Relaxed surfaces of AgBi3 (Imm2)

Miller indices refer to the conventional cell with roughly a = 3.4 Å, b = 12.5 Å, c = 5.6 Å. A slab's termination, or an adsorbate's site, needn't be the most stable one. Unless it was free, the lattice is the bulk crystal's, which may come from another functional.

A (010) slab with C added as an adsorbate (4 Ag, 12 Bi and 1 C atoms), relaxed in RPBE with the first 10 atoms held:
17
Lattice="3.3576 5.4489 0 -3.3576 5.4489 0 0 0 25.6709" pbc="T T F"
Bi 0 4.219 5.909
Bi 0 9.668 5.909
Ag -1.679 3.086 8.18
Ag 1.679 3.086 8.18
Bi 0 0.487 8.489
Bi 0 5.936 8.489
Bi 0 3.458 10.903
Bi 0 8.907 10.903
Bi -1.679 6.183 12.268
Bi 1.679 6.183 12.268
Bi -1.595 3.126 14.618
Bi 1.595 3.126 14.618
Ag 0 0.141 14.886
Ag 0 5.836 15.009
C 0.001 10.885 17.116
Bi -1.677 6.932 17.382
Bi 1.678 6.932 17.382

A (010) slab with C added as an adsorbate (4 Ag, 12 Bi and 1 C atoms), relaxed in RPBE with the first 10 atoms held:
17
Lattice="3.3576 5.4489 0 -3.3576 5.4489 0 0 0 25.6709" pbc="T T F"
Bi 0 4.219 5.909
Bi 0 9.668 5.909
Ag -1.679 3.086 8.18
Ag 1.679 3.086 8.18
Bi 0 0.487 8.489
Bi 0 5.936 8.489
Bi 0 3.458 10.903
Bi 0 8.907 10.903
Bi -1.679 6.183 12.268
Bi 1.679 6.183 12.268
Bi 1.624 3.347 14.943
Ag -0.365 1.042 15.026
Ag 0.263 6.499 14.995
Bi -1.726 4.181 15.353
C -1.722 6.465 16.068
Bi 1.619 7.557 17.609
Bi -1.724 7.819 17.869

A (010) slab with N added as an adsorbate (4 Ag, 12 Bi and 1 N atoms), relaxed in RPBE with the first 10 atoms held:
17
Lattice="3.3576 5.4489 0 -3.3576 5.4489 0 0 0 25.6709" pbc="T T F"
Bi 0 4.219 5.909
Bi 0 9.668 5.909
Ag -1.679 3.086 8.18
Ag 1.679 3.086 8.18
Bi 0 0.487 8.489
Bi 0 5.936 8.489
Bi 0 3.458 10.903
Bi 0 8.907 10.903
Bi -1.679 6.183 12.268
Bi 1.679 6.183 12.268
Bi 1.679 3.351 14.594
Bi -1.679 2.948 14.7
Ag 0.225 0.39 14.992
Ag -0.225 5.839 14.992
N 1.679 3.354 16.831
Bi 1.679 5.536 17.309
Bi -1.679 6.757 17.555

A (010) slab (4 Ag and 12 Bi atoms), relaxed in RPBE with the first 10 atoms held:
16
Lattice="3.3576 5.4489 0 -3.3576 5.4489 0 0 0 25.6709" pbc="T T F"
Bi 0 4.219 5.909
Bi 0 9.668 5.909
Ag -1.679 3.086 8.18
Ag 1.679 3.086 8.18
Bi 0 0.487 8.489
Bi 0 5.936 8.489
Bi 0 3.458 10.903
Bi 0 8.907 10.903
Bi -1.679 6.183 12.268
Bi 1.679 6.183 12.268
Bi 1.679 3.332 14.601
Bi -1.679 3.138 14.753
Ag 0.133 0.393 15.029
Ag -0.133 5.842 15.029
Bi 1.679 6.834 17.279
Bi -1.679 7.249 17.252
